Relaxed point defects in SnSi9 (P-1)

Each is one defect in a periodic cell, named by the atoms that it adds and removes. Nearby atoms may have rearranged, and its site needn't be the most stable one. Unless it was free, the lattice is the bulk crystal's, which may come from another functional.

One interstitial Sn atom (Si54Sn7, charge -4), relaxed in r2SCAN+rVV10:
61
Lattice="-0.0065 8.7546 -5.5479 8.7648 -0.0038 -5.5437 -8.7483 -8.7329 -5.5237" pbc="T T T"
Si -2.571 0.106 -13.363
Si 1.356 -1.875 -13.24
Si 3.074 1.723 -13.12
Sn -0.623 -0.708 -11.994
Si 1.346 2.763 -11.903
Si -2.246 -4.356 -11.766
Si -4.049 0.923 -11.745
Si 2.264 4.4 -10.451
Si -3.091 -6.08 -10.418
Si 2.191 -4.385 -10.409
Si -1.399 -2.652 -10.4
Si 4.067 -0.976 -10.439
Si -4.836 -0.889 -10.434
Si 5.657 2.615 -10.375
Si -3.166 2.67 -10.412
Sn 0.47 -7.778 -10.253
Si 7.326 6.006 -10.282
Sn 1.396 -0.844 -10.127
Sn 0.89 1.743 -9.593
Si 0.367 -3.6 -9.094
Si -3.137 -1.781 -9.057
Si 0.484 5.138 -9.073
Si -4.824 -5.249 -9.039
Si -8.339 -3.548 -9.031
Si -4.871 3.485 -9.002
Si 3.929 3.496 -9.025
Si 5.573 6.959 -9.031
Si -1.512 -6.879 -8.919
Si -6.437 -0.096 -8.892
Si -1.561 1.907 -8.904
Si 3.336 -0.482 -8.142
Si -3.944 -3.542 -7.658
Si 1.44 -1.979 -7.723
Si 6.354 0.041 -7.706
Si -2.413 0.063 -7.745
Si 1.431 6.846 -7.749
Si -5.699 -6.971 -7.63
Si -0.498 -5.246 -7.614
Si 4.827 -3.551 -7.614
Si 3.038 1.786 -7.647
Si 8.26 3.534 -7.598
Si -0.512 3.574 -7.558
Si 4.786 5.23 -7.635
Sn -0.503 -0.991 -6.399
Sn -0.518 7.746 -6.368
Si -7.414 -6.009 -6.332
Si -5.671 -2.689 -6.26
Si 1.356 2.766 -6.341
Si -2.226 -4.403 -6.232
Si 3.128 -2.618 -6.249
Si -3.985 0.871 -6.18
Si 4.788 0.919 -6.202
Si -2.265 4.365 -6.178
Si 3.063 6.077 -6.245
Si 3.97 -0.88 -4.918
Si 2.168 4.384 -4.854
Si -1.333 -2.794 -4.768
Sn 0.482 0.969 -4.766
Si -3.051 -1.836 -3.463
Si 2.348 -0.097 -3.404
Si -1.464 1.825 -3.354

One interstitial Sn atom (Si54Sn7, charge +3, atomic moments summing to 0.4 μB), loosely relaxed in r2SCAN+rVV10:
61
Lattice="-0.0065 8.7546 -5.5479 8.7648 -0.0038 -5.5437 -8.7483 -8.7329 -5.5237" pbc="T T T"
Si -2.378 0.094 -13.358
Si 1.466 -1.869 -13.284
Si 3.144 1.782 -13.144
Sn -0.483 -0.963 -11.896
Si 1.398 2.765 -11.882
Si -2.332 -4.296 -11.731
Si -2.942 0.444 -11.149
Sn -5.319 1.608 -11.121
Si 2.203 -4.342 -10.468
Si -3.114 -6.069 -10.407
Si 3.973 -0.874 -10.434
Si 5.627 2.688 -10.429
Si 2.208 4.405 -10.419
Sn 0.438 -7.739 -10.299
Si -1.371 -2.733 -10.286
Si -4.691 -1.019 -10.302
Sn 0.535 1.003 -10.279
Si 7.335 6.07 -10.328
Si -2.87 2.71 -10.242
Si -4.822 -5.133 -9.069
Si -8.349 -3.486 -9.081
Si 0.465 -3.547 -9.043
Si -4.793 3.528 -9.011
Si 3.916 3.525 -9.035
Si 0.456 5.196 -9.031
Si 5.583 6.982 -9.045
Si -1.466 -6.79 -8.882
Si -3.01 -1.828 -8.867
Si 2.389 -0.051 -8.916
Si -6.381 -0.039 -8.901
Si -1.307 1.878 -8.753
Si -6.142 -6.773 -8.037
Si 1.481 -1.855 -7.739
Si 6.353 0.11 -7.739
Si 8.077 3.694 -7.665
Si 1.386 6.915 -7.718
Si -0.416 -5.158 -7.562
Si 4.839 -3.457 -7.604
Si -2.314 0.083 -7.643
Si 3.114 1.795 -7.631
Si 4.732 5.281 -7.636
Si -3.917 -3.553 -7.52
Si -0.401 3.621 -7.497
Si -7.65 -5.855 -6.423
Sn -0.435 -0.998 -6.306
Si 1.437 2.795 -6.322
Si 3.053 6.171 -6.27
Si -2.15 -4.376 -6.168
Si 3.087 -2.654 -6.239
Si -5.654 -2.614 -6.23
Si -3.954 0.911 -6.186
Si 4.77 0.922 -6.22
Si -2.228 4.398 -6.213
Si 3.955 -0.881 -4.952
Si 2.204 4.483 -4.905
Si -1.368 -2.718 -4.7
Sn 0.483 1.083 -4.726
Si -3.125 -1.735 -3.482
Si 2.349 -0.147 -3.423
Si -1.521 1.913 -3.392
Sn -0.561 -0.943 -0.849

One interstitial Sn atom (Si54Sn7, charge -1, atomic moments summing to 0.3 μB), loosely relaxed in r2SCAN+rVV10:
61
Lattice="-0.0065 8.7546 -5.5479 8.7648 -0.0038 -5.5437 -8.7483 -8.7329 -5.5237" pbc="T T T"
Si -2.34 0.033 -13.303
Si 1.488 -1.901 -13.224
Si 3.067 1.681 -13.19
Sn -0.479 -0.977 -11.891
Si 1.385 2.768 -11.941
Si -2.221 -4.363 -11.777
Si -3.948 0.843 -11.811
Si 2.088 -4.472 -10.569
Si -3.019 2.553 -10.517
Si 5.621 2.654 -10.461
Si -3.087 -6.069 -10.401
Si -4.817 -0.893 -10.448
Si 3.993 -0.883 -10.431
Si 2.214 4.376 -10.444
Sn 0.5 -7.77 -10.283
Si -1.417 -2.725 -10.302
Sn 0.531 1.001 -10.308
Si 7.461 5.993 -10.262
Si -4.994 3.027 -9.404
Si 0.435 -3.569 -9.094
Si 3.933 3.51 -9.052
Si 0.457 5.197 -9.078
Si 5.663 6.96 -9.067
Si -4.815 -5.231 -9.017
Si -8.238 -3.529 -9
Si -3.148 -1.752 -9.025
Si -1.452 -6.877 -8.919
Si -6.433 -0.12 -8.921
Si 2.387 -0.043 -8.932
Si -1.439 1.857 -8.933
Sn 3.801 -3.394 -8.594
Si 1.483 -1.885 -7.774
Si 1.451 6.891 -7.754
Si -2.398 0.081 -7.738
Si 6.46 0.167 -7.702
Si 8.244 3.572 -7.672
Si 4.812 5.244 -7.65
Si -5.648 -6.952 -7.597
Si -0.468 -5.177 -7.608
Si -3.954 -3.495 -7.607
Si 3.126 1.783 -7.626
Si -0.442 3.551 -7.616
Si 5.424 -2.538 -6.733
Si -7.497 -6.064 -6.455
Sn -0.513 -0.978 -6.392
Si 1.387 2.724 -6.352
Sn -0.486 7.759 -6.358
Si 3.08 6.086 -6.266
Si -2.223 -4.375 -6.228
Si -5.654 -2.672 -6.182
Si -3.997 0.913 -6.247
Si 4.798 0.92 -6.208
Si -2.114 4.35 -6.164
Si 3.031 -2.538 -6.103
Si 2.214 4.371 -4.897
Si -1.376 -2.744 -4.759
Si 3.966 -0.814 -4.831
Sn 0.46 0.975 -4.756
Si -2.997 -1.625 -3.488
Si 2.341 -0.018 -3.356
Si -1.495 1.938 -3.434

One interstitial Sn atom (Si54Sn7, charge -3, atomic moments summing to 0.3 μB), relaxed in r2SCAN+rVV10:
61
Lattice="-0.0065 8.7546 -5.5479 8.7648 -0.0038 -5.5437 -8.7483 -8.7329 -5.5237" pbc="T T T"
Si -2.568 0.113 -13.362
Si 1.35 -1.868 -13.249
Si 3.073 1.725 -13.128
Sn -0.619 -0.69 -11.985
Si 1.342 2.75 -11.906
Si -2.245 -4.35 -11.765
Si -4.051 0.927 -11.748
Si -3.099 -6.068 -10.417
Si 2.19 -4.375 -10.408
Si -1.4 -2.646 -10.4
Si 4.082 -0.991 -10.446
Si -4.838 -0.887 -10.442
Si 5.663 2.62 -10.379
Si -3.165 2.671 -10.417
Si 2.261 4.379 -10.45
Sn 0.468 -7.773 -10.254
Si 7.327 6.009 -10.285
Sn 1.387 -0.894 -10.108
Sn 0.891 1.714 -9.601
Si 0.367 -3.591 -9.091
Si -3.14 -1.775 -9.06
Si 0.481 5.135 -9.075
Si -4.83 -5.248 -9.036
Si -8.341 -3.545 -9.033
Si -4.871 3.485 -9.007
Si 3.936 3.489 -9.024
Si 5.576 6.961 -9.031
Si -1.516 -6.875 -8.924
Si -6.437 -0.094 -8.904
Si -1.558 1.906 -8.912
Si 3.314 -0.513 -8.15
Si 1.429 6.85 -7.752
Si -3.946 -3.531 -7.661
Si 1.43 -2.004 -7.68
Si 6.372 0.034 -7.701
Si -2.414 0.064 -7.746
Si -5.702 -6.97 -7.627
Si -0.501 -5.243 -7.608
Si 4.828 -3.547 -7.613
Si 3.031 1.786 -7.643
Si 8.259 3.542 -7.597
Si -0.507 3.566 -7.565
Si 4.787 5.224 -7.637
Sn -0.512 -0.977 -6.392
Sn -0.506 7.749 -6.36
Si -7.417 -6.004 -6.33
Si -5.681 -2.683 -6.268
Si 1.358 2.77 -6.339
Si -2.23 -4.397 -6.232
Si 3.143 -2.626 -6.223
Si -3.984 0.874 -6.182
Si 4.788 0.922 -6.208
Si -2.256 4.366 -6.184
Si 3.062 6.077 -6.249
Si 3.976 -0.87 -4.909
Si 2.171 4.388 -4.856
Si -1.326 -2.786 -4.773
Sn 0.484 0.971 -4.767
Si -3.04 -1.832 -3.461
Si 2.348 -0.091 -3.401
Si -1.46 1.826 -3.358

One interstitial Si atom (Si55Sn6, charge -2), loosely relaxed in r2SCAN+rVV10:
61
Lattice="-0.0065 8.7546 -5.5479 8.7648 -0.0038 -5.5437 -8.7483 -8.7329 -5.5237" pbc="T T T"
Si 1.421 -1.86 -13.244
Si -2.402 0.069 -13.238
Si 3.173 1.761 -13.168
Sn -0.555 -1.021 -11.86
Si 1.423 2.674 -11.902
Si -2.229 -4.403 -11.739
Si -4.007 0.882 -11.741
Si -3.117 -6.102 -10.366
Si 2.145 -4.338 -10.374
Si 3.921 -0.95 -10.379
Si -4.845 -0.87 -10.416
Si -3.182 2.633 -10.405
Si 5.641 2.587 -10.384
Si 2.192 4.331 -10.395
Sn 0.469 -7.764 -10.252
Sn 0.574 0.879 -10.269
Si 7.317 5.936 -10.301
Si -1.456 -2.774 -10.246
Si -0.765 2.926 -9.796
Si -4.834 -5.203 -9.005
Si 0.389 -3.577 -9.018
Si -8.336 -3.549 -9.032
Si -3.199 -1.779 -9.025
Si -4.869 3.533 -9.01
Si 3.929 3.478 -9.003
Si 0.492 5.252 -9.023
Si 5.628 6.958 -9.012
Si -1.48 -6.872 -8.866
Si -6.426 -0.041 -8.894
Si 2.374 -0.146 -8.838
Si -2.51 2.201 -8.175
Si 1.434 -1.943 -7.678
Si -2.458 -0.02 -7.678
Si 6.399 0.035 -7.693
Si 1.475 6.947 -7.72
Si -5.652 -6.924 -7.595
Si -3.972 -3.502 -7.602
Si 4.78 -3.509 -7.599
Si 3.124 1.73 -7.597
Si 8.294 3.536 -7.584
Si -0.352 3.622 -7.566
Si 4.794 5.218 -7.607
Si -0.459 -5.218 -7.529
Sn -0.528 -1.022 -6.354
Si -7.392 -5.991 -6.303
Si 1.412 2.712 -6.326
Si -2.267 4.255 -6.276
Sn -0.513 7.721 -6.321
Si -2.227 -4.404 -6.171
Si -5.713 -2.657 -6.21
Si 3.08 -2.688 -6.185
Si 4.794 0.855 -6.176
Si 3.073 6.097 -6.231
Si -4.02 0.819 -6.138
Si 3.945 -0.919 -4.862
Si 2.185 4.376 -4.875
Si -1.392 -2.777 -4.699
Sn 0.479 0.949 -4.748
Si -3.135 -1.774 -3.457
Si 2.371 -0.018 -3.353
Si -1.46 1.849 -3.354

One interstitial Si atom (Si55Sn6, charge -1, atomic moments summing to 0.3 μB), loosely relaxed in r2SCAN+rVV10:
61
Lattice="-0.0065 8.7546 -5.5479 8.7648 -0.0038 -5.5437 -8.7483 -8.7329 -5.5237" pbc="T T T"
Si 1.426 -1.87 -13.24
Si -2.395 0.063 -13.242
Si 3.154 1.747 -13.16
Sn -0.552 -1.024 -11.873
Si 1.418 2.667 -11.899
Si -2.23 -4.405 -11.734
Si -3.995 0.871 -11.734
Si -3.115 -6.107 -10.367
Si 2.167 -4.374 -10.383
Si -4.837 -0.887 -10.418
Si 3.914 -0.946 -10.382
Si 5.636 2.593 -10.383
Si -3.17 2.654 -10.436
Si 2.198 4.332 -10.41
Sn 0.473 -7.779 -10.258
Si -1.438 -2.77 -10.255
Sn 0.556 0.876 -10.268
Si 7.324 5.961 -10.288
Si -0.779 2.953 -9.826
Si 0.465 5.231 -9.053
Si -4.836 -5.219 -9.006
Si -8.336 -3.554 -9.028
Si 0.41 -3.578 -9.025
Si -3.181 -1.784 -9.026
Si -4.841 3.511 -8.989
Si 3.925 3.48 -9.001
Si 5.617 6.958 -9.008
Si -1.472 -6.881 -8.874
Si -6.424 -0.057 -8.896
Si 2.37 -0.132 -8.84
Si -2.466 2.25 -8.153
Si 1.425 -1.927 -7.68
Si -2.448 -0.009 -7.677
Si 6.393 0.041 -7.69
Si 1.462 6.92 -7.718
Si -5.645 -6.941 -7.587
Si -3.979 -3.501 -7.607
Si 4.787 -3.504 -7.59
Si 3.123 1.732 -7.592
Si 8.292 3.535 -7.579
Si 4.794 5.218 -7.6
Si -0.447 -5.222 -7.542
Si -0.381 3.633 -7.536
Sn -0.522 -0.997 -6.352
Si -7.394 -6.012 -6.308
Si 1.402 2.703 -6.321
Sn -0.519 7.723 -6.33
Si -2.218 -4.382 -6.196
Si -5.71 -2.666 -6.203
Si 3.073 -2.678 -6.191
Si 4.79 0.857 -6.172
Si -2.274 4.29 -6.238
Si 3.068 6.086 -6.23
Si -4.019 0.822 -6.138
Si 3.94 -0.919 -4.862
Si 2.181 4.37 -4.876
Si -1.413 -2.748 -4.714
Sn 0.476 0.955 -4.729
Si -3.147 -1.763 -3.452
Si 2.364 -0.04 -3.347
Si -1.469 1.852 -3.349

One interstitial Si atom (Si109Sn12, charge +2), loosely relaxed in r2SCAN+rVV10:
121
Lattice="8.755 8.7448 -5.5532 -8.7746 8.7525 5.5343 8.7449 8.7269 11.0622" pbc="T T T"
Si 5.632 6.994 -3.486
Si 7.307 10.618 -3.371
Si 6.385 8.815 -2.181
Si 4.786 5.261 -2.088
Si 8.301 12.296 -2.042
Si 1.379 2.739 -0.795
Si 1.38 11.494 -0.819
Si 10.132 11.472 -0.802
Si 3.073 6.103 -0.688
Si 4.792 9.643 -0.662
Si 6.533 13.103 -0.684
Si 3.084 14.843 -0.717
Si 3.96 7.851 0.631
Si 2.221 13.123 0.638
Si 3.943 16.579 0.643
Si 2.191 4.386 0.66
Si 5.657 11.387 0.678
Si 10.964 13.106 0.655
Sn 0.491 0.978 0.802
Sn 0.506 9.717 0.774
Sn 9.243 9.712 0.798
Si 7.339 14.724 0.812
Si 0.428 5.182 2.033
Si -3.157 6.92 2.018
Si 3.93 12.251 2.049
Si 9.203 13.913 2.019
Si 0.473 14 1.964
Si 5.625 6.984 2.055
Si -1.469 10.631 2.106
Si 5.61 15.718 2.063
Si 2.348 17.442 2.148
Si 2.37 8.681 2.152
Si 7.298 10.611 2.168
Si 1.481 6.86 3.329
Si -2.406 8.777 3.319
Si 1.442 15.638 3.35
Si 6.386 8.806 3.359
Si -0.452 12.369 3.443
Si 13.564 13.967 3.449
Si 10.195 15.575 3.369
Si 6.368 17.542 3.354
Si -3.952 5.22 3.476
Si 4.822 5.253 3.484
Si 3.124 10.496 3.455
Si 8.296 12.289 3.495
Si 4.798 13.97 3.469
Si 3.092 19.245 3.474
Sn -0.478 7.69 4.734
Si 1.384 11.476 4.733
Si 10.138 11.468 4.723
Sn -0.517 16.52 4.712
Sn 8.252 16.507 4.721
Si -2.259 13.17 4.848
Si 3.073 14.831 4.835
Si 11.85 14.813 4.848
Si 3.089 6.082 4.863
Si -4.022 9.644 4.883
Si 4.795 9.637 4.883
Si -1.355 10.482 4.852
Si 6.534 13.106 4.854
Si 4.777 18.382 4.875
Si 3.991 7.826 6.17
Si 5.661 11.389 6.211
Si 2.193 13.124 6.208
Si 10.952 13.103 6.19
Si 3.941 16.583 6.17
Si 12.701 16.582 6.163
Si 5.644 20.133 6.204
Sn 9.24 9.715 6.324
Si -3.186 11.454 6.257
Si 7.351 14.743 6.315
Si -1.398 14.77 6.334
Sn 9.239 18.463 6.327
Sn 0.623 9.65 6.449
Si 9.189 13.921 7.549
Si 5.652 6.955 7.597
Si 3.934 12.238 7.586
Si 0.434 13.935 7.565
Si 5.616 15.717 7.582
Si 3.918 20.986 7.581
Si 12.676 20.967 7.568
Si -1.469 10.615 7.72
Si 7.298 10.603 7.703
Si -4.91 12.291 7.658
Si 2.347 17.419 7.686
Si 11.109 17.407 7.685
Si 7.285 19.353 7.693
Si 2.489 8.597 7.796
Si 6.386 8.795 8.893
Si 1.432 15.62 8.886
Si 10.185 15.604 8.873
Si 6.363 17.548 8.881
Si 3.136 10.513 9.024
Si -0.454 12.308 9.037
Si 8.293 12.29 9.021
Si 4.802 13.975 8.994
Si 3.095 19.246 8.986
Si 11.862 19.232 8.985
Si 8.284 21.036 9.014
Sn 8.232 16.497 10.242
Sn 8.237 25.247 10.237
Si 1.378 11.467 10.273
Sn -0.517 16.507 10.261
Si 4.806 9.623 10.429
Si -2.234 13.1 10.398
Si 6.529 13.09 10.384
Si 3.071 14.821 10.369
Si 4.766 18.368 10.398
Si 6.523 21.854 10.373
Si 2.199 13.111 11.732
Si 3.923 16.585 11.697
Si 5.607 20.143 11.712
Si 5.661 11.382 11.754
Si 7.358 14.731 11.838
Si 7.33 23.493 11.838
Si -1.393 14.737 11.854
Si 0.436 13.916 13.094
Si 3.902 20.991 13.113
Si 2.334 17.408 13.221
Si 1.426 15.603 14.417
Si 3.071 19.252 14.506
